Relaxed structures: Fm-3m Rh2P(110) on P4mm PbTiO3(100)

3 cells of Rh2P(110) on 4 of PbTiO3(100), with [001] along [011]; the film is strained by +4.5% and −3.9% in the plane and +0.6% along its normal. The learned potential PET-MAD placed the film on the substrate, for up to three pairs of terminations. DFT then relaxed up to 6 Å on each side of the interface, with the rest of the substrate held and the rest of the film rigid, and the same atoms of each slab alone.

The interface (60 O, 18 P, 20 Pb, 36 Rh and 20 Ti atoms), relaxed in r2SCAN+rVV10:
154
Lattice="3.8953 4.1329 0 -7.7907 8.2659 0 0 0 43.2" pbc="T T F"
O -1.95 2.581 6.862
O 1.945 2.581 6.862
Pb 0.01 3.959 6.873
O -5.845 6.714 6.862
O -1.95 6.714 6.862
Pb -3.886 8.092 6.873
Pb 0.01 8.092 6.873
Pb -3.886 12.225 6.873
Ti -1.944 2.214 8.709
Ti 1.951 2.214 8.709
O -0.002 2.579 8.741
O -1.954 4.572 8.722
O 1.941 4.572 8.722
Ti -5.839 6.347 8.709
Ti -1.944 6.347 8.709
O -3.898 6.712 8.741
O -0.002 6.712 8.741
O -5.849 8.704 8.722
O -1.954 8.704 8.722
O -3.898 10.844 8.741
O -1.951 2.558 10.713
O 1.944 2.558 10.713
Pb 0.008 4.118 10.737
O -5.847 6.691 10.713
O -1.951 6.691 10.713
Pb -3.887 8.251 10.737
Pb 0.008 8.251 10.737
Pb -3.887 12.384 10.737
Ti -1.948 2.231 12.647
Ti 1.948 2.231 12.647
O 0 2.542 12.647
O -1.948 4.576 12.647
O 1.948 4.576 12.647
Ti -5.843 6.364 12.647
Ti -1.948 6.364 12.647
O -3.895 6.676 12.647
O 0 6.676 12.647
O -5.843 8.709 12.647
O -1.948 8.709 12.647
O -3.895 10.808 12.647
Pb 0 0.016 14.595
O -1.948 2.542 14.595
O 1.948 2.542 14.595
Pb -3.895 4.149 14.595
Pb 0 4.149 14.595
O -5.843 6.676 14.595
O -1.948 6.676 14.595
Pb -3.895 8.282 14.595
Ti -1.948 2.231 16.543
Ti 1.948 2.231 16.543
O 0 2.542 16.543
O -1.948 4.576 16.543
O 1.948 4.576 16.543
Ti -5.843 6.364 16.543
Ti -1.948 6.364 16.543
O -3.895 6.676 16.543
O 0 6.676 16.543
O -5.843 8.709 16.543
O -1.948 8.709 16.543
O -3.895 10.808 16.543
Pb 0 0.016 18.49
O -1.948 2.542 18.49
O 1.948 2.542 18.49
Pb -3.895 4.149 18.49
Pb 0 4.149 18.49
O -5.843 6.676 18.49
O -1.948 6.676 18.49
Pb -3.895 8.282 18.49
Ti -1.963 2.248 20.423
Ti 1.956 2.235 20.401
O -0.026 2.576 20.414
O 1.915 4.61 20.41
Ti -5.823 6.329 20.418
Ti -1.966 6.386 20.437
O -3.877 6.66 20.384
O -1.932 8.689 20.401
O -1.929 4.6 20.491
O 0.004 6.694 20.477
O -5.857 8.731 20.455
O -3.9 10.797 20.457
O 1.811 2.635 22.319
O -5.729 6.567 22.325
Pb 0.01 0.117 22.389
Pb -0.047 4.21 22.352
O -1.955 6.664 22.443
O -1.923 2.503 22.453
Pb -3.903 4.162 22.527
Pb -3.864 8.344 22.486
O -5.843 8.707 23.991
Ti 1.988 2.23 24.128
O -3.904 10.783 24.053
Ti -5.865 6.443 24.204
Ti -1.879 2.189 24.341
Ti -1.96 6.373 24.349
O 0.028 2.408 24.441
O 2.023 4.523 24.39
O -2.02 4.56 24.385
O -0.004 6.592 24.393
O -3.944 6.729 24.394
O -1.976 8.779 24.396
Rh 2.567 3.88 26.51
Rh -1.941 4.406 26.543
Rh 0.047 6.531 26.548
Rh 0.569 1.814 26.562
Rh -4.592 7.316 26.554
Rh -2.609 9.363 26.588
P -4.897 9.703 26.763
P 0.311 4.196 26.868
P -2.278 6.94 26.864
P -0.334 0.741 28.54
P -2.916 3.477 28.503
P -5.544 6.273 28.477
Rh -0.652 3.148 28.644
Rh 1.304 5.25 28.625
Rh -3.265 5.861 28.579
Rh -1.283 7.968 28.603
Rh -5.863 8.666 28.563
Rh -3.934 10.771 28.555
Rh 0.63 1.766 30.542
Rh 2.598 3.833 30.541
Rh -1.979 4.541 30.547
Rh -4.567 7.297 30.517
Rh -2.596 9.368 30.511
P 0.314 4.188 30.585
Rh -0.001 6.596 30.552
P -2.288 6.946 30.563
P -4.878 9.7 30.553
P -0.337 0.745 32.488
Rh -0.643 3.156 32.505
P -2.934 3.5 32.488
Rh 1.267 5.219 32.506
Rh -3.24 5.911 32.505
P -5.531 6.256 32.488
Rh -1.329 7.975 32.506
Rh -5.837 8.666 32.505
Rh -3.926 10.73 32.506
Rh 0.629 1.781 34.431
Rh 2.594 3.837 34.433
Rh -1.968 4.537 34.431
Rh -0.003 6.592 34.433
Rh -4.565 7.292 34.431
Rh -2.6 9.347 34.433
P 0.314 4.191 34.506
P -2.283 6.946 34.506
P -4.88 9.702 34.506
P -0.33 0.744 36.309
P -2.927 3.5 36.309
P -5.524 6.255 36.309
Rh -0.648 3.132 36.38
Rh 1.288 5.248 36.38
Rh -3.245 5.887 36.38
Rh -1.308 8.004 36.38
Rh -5.842 8.642 36.38
Rh -3.905 10.759 36.38

The strained slab of Fm-3m Rh2P(110) alone (18 P and 36 Rh atoms), relaxed in r2SCAN+rVV10:
54
Lattice="3.8953 4.1329 0 -7.7907 8.2659 0 0 0 23.04" pbc="T T F"
Rh 0.622 1.822 6.663
Rh 2.579 3.837 6.663
P 0.302 4.206 6.694
Rh -1.975 4.577 6.663
Rh -0.019 6.591 6.663
P -2.295 6.962 6.694
Rh -4.571 7.333 6.663
Rh -2.615 9.348 6.663
P -4.892 9.717 6.694
P -0.349 0.762 8.535
P -2.946 3.517 8.535
P -5.543 6.273 8.534
Rh -0.667 3.172 8.598
Rh 1.267 5.24 8.598
Rh -3.264 5.927 8.598
Rh -1.33 7.995 8.598
Rh -5.861 8.682 8.598
Rh -3.927 10.75 8.599
Rh 0.607 1.793 10.538
Rh 2.586 3.861 10.539
P 0.298 4.205 10.546
Rh -1.991 4.548 10.538
Rh -0.011 6.616 10.539
P -2.299 6.961 10.546
Rh -4.587 7.304 10.538
Rh -2.608 9.371 10.538
P -4.895 9.716 10.546
P -0.352 0.762 12.483
Rh -0.658 3.173 12.5
P -2.949 3.518 12.483
Rh 1.252 5.237 12.501
Rh -3.255 5.928 12.5
P -5.546 6.273 12.483
Rh -1.344 7.992 12.501
Rh -5.852 8.683 12.5
Rh -3.941 10.747 12.501
Rh 0.614 1.798 14.426
Rh 2.579 3.854 14.428
Rh -1.983 4.554 14.426
Rh -0.018 6.609 14.428
Rh -4.58 7.309 14.426
Rh -2.615 9.364 14.428
P 0.299 4.208 14.501
P -2.298 6.963 14.501
P -4.895 9.719 14.501
P -0.345 0.761 16.304
P -2.942 3.517 16.304
P -5.539 6.272 16.304
Rh -0.663 3.149 16.376
Rh 1.273 5.266 16.375
Rh -3.26 5.904 16.376
Rh -1.324 8.021 16.375
Rh -5.857 8.659 16.376
Rh -3.92 10.776 16.375

The interface (60 O, 18 P, 20 Pb, 36 Rh and 20 Ti atoms), relaxed in r2SCAN+rVV10:
154
Lattice="3.8953 4.1329 0 -7.7907 8.2659 0 0 0 43.2" pbc="T T F"
O 0.003 2.51 6.712
O -3.892 6.643 6.712
O 0.003 6.643 6.712
O -3.892 10.776 6.712
O -1.947 4.601 6.822
O 1.948 4.601 6.822
O -5.842 8.734 6.822
O -1.947 8.734 6.822
Ti -1.95 2.236 6.901
Ti 1.946 2.236 6.901
Ti -5.845 6.369 6.901
Ti -1.95 6.369 6.901
Pb 0 0.076 8.565
Pb -3.896 4.209 8.565
Pb 0 4.209 8.565
Pb -3.896 8.342 8.565
O -1.948 2.512 8.71
O 1.948 2.512 8.71
O -5.843 6.645 8.71
O -1.948 6.645 8.71
Ti -1.954 2.227 10.696
Ti 1.941 2.227 10.696
O 0.001 2.549 10.673
O -1.949 4.594 10.676
O 1.946 4.594 10.676
Ti -5.849 6.36 10.696
Ti -1.954 6.36 10.696
O -3.894 6.682 10.673
O 0.001 6.682 10.673
O -5.845 8.727 10.676
O -1.949 8.727 10.676
O -3.894 10.815 10.673
Pb 0 0.016 12.609
O -1.948 2.542 12.609
O 1.948 2.542 12.609
Pb -3.895 4.149 12.609
Pb 0 4.149 12.609
O -5.843 6.676 12.609
O -1.948 6.676 12.609
Pb -3.895 8.282 12.609
Ti -1.948 2.231 14.557
Ti 1.948 2.231 14.557
O 0 2.542 14.557
O -1.948 4.576 14.557
O 1.948 4.576 14.557
Ti -5.843 6.364 14.557
Ti -1.948 6.364 14.557
O -3.895 6.676 14.557
O 0 6.676 14.557
O -5.843 8.709 14.557
O -1.948 8.709 14.557
O -3.895 10.808 14.557
Pb 0 0.016 16.505
O -1.948 2.542 16.505
O 1.948 2.542 16.505
Pb -3.895 4.149 16.505
Pb 0 4.149 16.505
O -5.843 6.676 16.505
O -1.948 6.676 16.505
Pb -3.895 8.282 16.505
Ti -1.948 2.231 18.452
Ti 1.948 2.231 18.452
O 0 2.542 18.452
O -1.948 4.576 18.452
O 1.948 4.576 18.452
Ti -5.843 6.364 18.452
Ti -1.948 6.364 18.452
O -3.895 6.676 18.452
O 0 6.676 18.452
O -5.843 8.709 18.452
O -1.948 8.709 18.452
O -3.895 10.808 18.452
Pb -7.767 8.264 20.336
O -1.975 2.561 20.424
O 1.921 2.585 20.358
Pb -0.021 4.15 20.369
O -5.833 6.668 20.36
O -1.91 6.671 20.411
Pb -3.871 8.235 20.373
Pb -0.017 8.264 20.374
O -3.887 10.781 22.239
Ti 1.971 2.199 22.309
O -0.003 2.556 22.327
Ti -5.838 6.318 22.34
O -3.907 6.674 22.295
O -5.851 8.684 22.273
Ti -1.941 2.22 22.396
O 1.929 4.58 22.36
O -1.917 8.658 22.38
O -1.97 4.625 22.487
Ti -1.95 6.457 22.492
O 0.006 6.702 22.476
Pb -3.877 12.328 24.113
O 2.016 2.523 24.16
Pb 0.096 3.969 24.208
Pb -3.661 4.224 24.173
O -5.861 6.736 24.174
Pb -4.07 8.216 24.247
O -1.861 2.567 24.326
O -2.178 6.706 24.362
Rh -1.57 2.163 26.674
Rh -2.269 6.864 26.658
Rh -4.231 4.811 26.822
Rh -6.808 7.612 26.804
Rh -4.864 9.707 26.757
Rh 0.365 4.261 26.883
P -2.584 9.351 26.935
P 2.614 3.876 26.967
P 0.023 6.596 26.987
P -0.626 3.146 28.696
P -3.223 5.926 28.662
Rh -3.523 8.295 28.73
P -5.809 8.674 28.7
Rh -0.315 0.789 28.753
Rh 1.666 2.792 28.783
Rh -2.874 3.505 28.78
Rh -0.976 5.601 28.806
Rh -5.493 6.276 28.774
Rh -1.589 2.118 30.725
P 2.619 3.849 30.733
Rh 0.326 4.189 30.704
Rh -4.163 4.894 30.705
P 0.022 6.614 30.743
Rh -2.266 6.978 30.727
Rh -6.783 7.654 30.703
P -2.557 9.368 30.727
Rh -4.837 9.694 30.705
Rh -0.316 0.754 32.68
Rh 1.669 2.823 32.68
P -0.622 3.168 32.663
Rh -2.913 3.509 32.68
Rh -0.928 5.578 32.68
P -3.219 5.923 32.663
Rh -5.51 6.264 32.68
Rh -3.525 8.333 32.68
P -5.816 8.678 32.663
Rh -1.586 2.126 34.607
Rh 0.344 4.204 34.605
Rh -4.183 4.882 34.607
Rh -2.253 6.959 34.605
Rh -6.78 7.637 34.607
Rh -4.85 9.714 34.605
P 2.626 3.858 34.681
P 0.029 6.614 34.681
P -2.568 9.369 34.681
P -0.615 3.167 36.484
P -3.212 5.922 36.484
P -5.809 8.677 36.484
Rh -0.295 0.783 36.554
Rh 1.664 2.799 36.555
Rh -2.892 3.538 36.554
Rh -0.933 5.554 36.555
Rh -5.489 6.293 36.554
Rh -3.53 8.309 36.555
